Relaxed surfaces of BaSc3Os2Ge (P4/nmm)

Miller indices refer to the conventional cell with roughly a = 4.6 Å, c = 14.4 Å. A slab's termination, or an adsorbate's site, needn't be the most stable one. Unless it was free, the lattice is the bulk crystal's, which may come from another functional.

A (001) slab (2 Ba, 2 Ge, 4 Os and 6 Sc atoms), relaxed in r2SCAN:
14
Lattice="4.6267 0 0 0 4.6267 0 0 0 27.7028" pbc="T T F"
Ba 1.157 1.157 7.891
Ge 3.47 3.47 9.08
Sc 3.47 1.157 10.767
Sc 1.157 3.47 10.767
Os 1.157 1.157 12.232
Os 3.47 3.47 12.244
Sc 3.47 1.157 13.851
Sc 1.157 3.47 13.851
Os 1.157 1.157 15.459
Os 3.47 3.47 15.471
Sc 3.47 1.157 16.936
Sc 1.157 3.47 16.936
Ge 1.157 1.157 18.623
Ba 3.47 3.47 19.812

A (001) slab with Ba2Os4Sc6 beyond the crystal's formula (8 Ba, 6 Ge, 16 Os and 24 Sc atoms), relaxed in r2SCAN:
54
Lattice="4.6267 0 0 0 9.2534 0 0 0 41.9917" pbc="T T F"
Ba 1.157 3.267 7.724
Ba 1.157 8.3 7.724
Ge 3.47 1.157 8.963
Sc 1.157 1.156 10.752
Sc 3.47 3.478 10.783
Sc 1.157 5.783 10.816
Sc 3.47 8.088 10.782
Os 3.47 1.157 12.207
Os 1.157 3.478 12.207
Os 3.47 5.783 12.242
Os 1.157 8.088 12.207
Sc 1.157 1.156 13.834
Sc 3.47 3.462 13.845
Sc 3.47 8.105 13.845
Sc 1.157 5.783 13.858
Os 3.47 1.157 15.471
Os 1.157 3.469 15.454
Os 3.47 5.783 15.489
Os 1.157 8.097 15.454
Sc 1.157 1.157 16.92
Sc 3.47 3.463 16.924
Sc 1.157 5.783 16.929
Sc 3.47 8.104 16.924
Ge 1.157 3.472 18.634
Ge 1.157 8.095 18.632
Ba 3.47 1.156 19.809
Ba 3.47 5.784 19.814
Ba 1.157 3.47 22.178
Ba 1.157 8.097 22.182
Ge 3.47 1.159 23.359
Ge 3.47 5.781 23.358
Sc 1.157 1.15 25.068
Sc 3.47 3.47 25.063
Sc 1.157 5.79 25.067
Sc 3.47 8.097 25.071
Os 3.47 1.156 26.538
Os 1.157 3.47 26.502
Os 3.47 5.784 26.538
Os 1.157 8.097 26.52
Sc 1.157 1.149 28.147
Sc 3.47 3.47 28.134
Sc 1.157 5.792 28.147
Sc 3.47 8.097 28.157
Os 1.157 3.47 29.75
Os 3.47 1.165 29.785
Os 3.47 5.775 29.785
Os 1.157 8.097 29.785
Sc 1.157 1.166 31.209
Sc 3.47 3.47 31.176
Sc 1.157 5.775 31.209
Sc 3.47 8.097 31.24
Ge 1.157 8.097 33.029
Ba 3.47 0.954 34.268
Ba 3.47 5.986 34.268

A (001) slab with Ba2 beyond the crystal's formula (6 Ba, 4 Ge, 8 Os and 12 Sc atoms), relaxed in r2SCAN:
30
Lattice="4.6267 0 0 0 9.2534 0 0 0 32.4748" pbc="T T F"
Ba 3.47 1.168 8.09
Ba 1.157 3.645 10.289
Ba 1.157 7.916 10.291
Ge 3.47 1.155 11.345
Ge 3.47 5.782 11.556
Sc 1.157 1.15 13.119
Sc 3.47 3.45 13.153
Sc 1.157 5.786 13.196
Sc 3.47 8.113 13.159
Os 3.47 1.155 14.623
Os 1.157 3.456 14.612
Os 3.47 5.783 14.634
Os 1.157 8.109 14.619
Sc 1.157 1.153 16.227
Sc 3.47 3.466 16.227
Sc 1.157 5.788 16.248
Sc 3.47 8.1 16.247
Os 1.157 3.471 17.841
Os 3.47 1.144 17.856
Os 3.47 5.798 17.863
Os 1.157 8.098 17.851
Sc 1.157 1.141 19.316
Sc 3.47 3.467 19.279
Sc 1.157 5.804 19.322
Sc 3.47 8.104 19.356
Ge 1.157 3.472 20.919
Ge 1.157 8.099 21.13
Ba 3.47 1.338 22.184
Ba 3.47 5.608 22.186
Ba 1.157 8.085 24.385
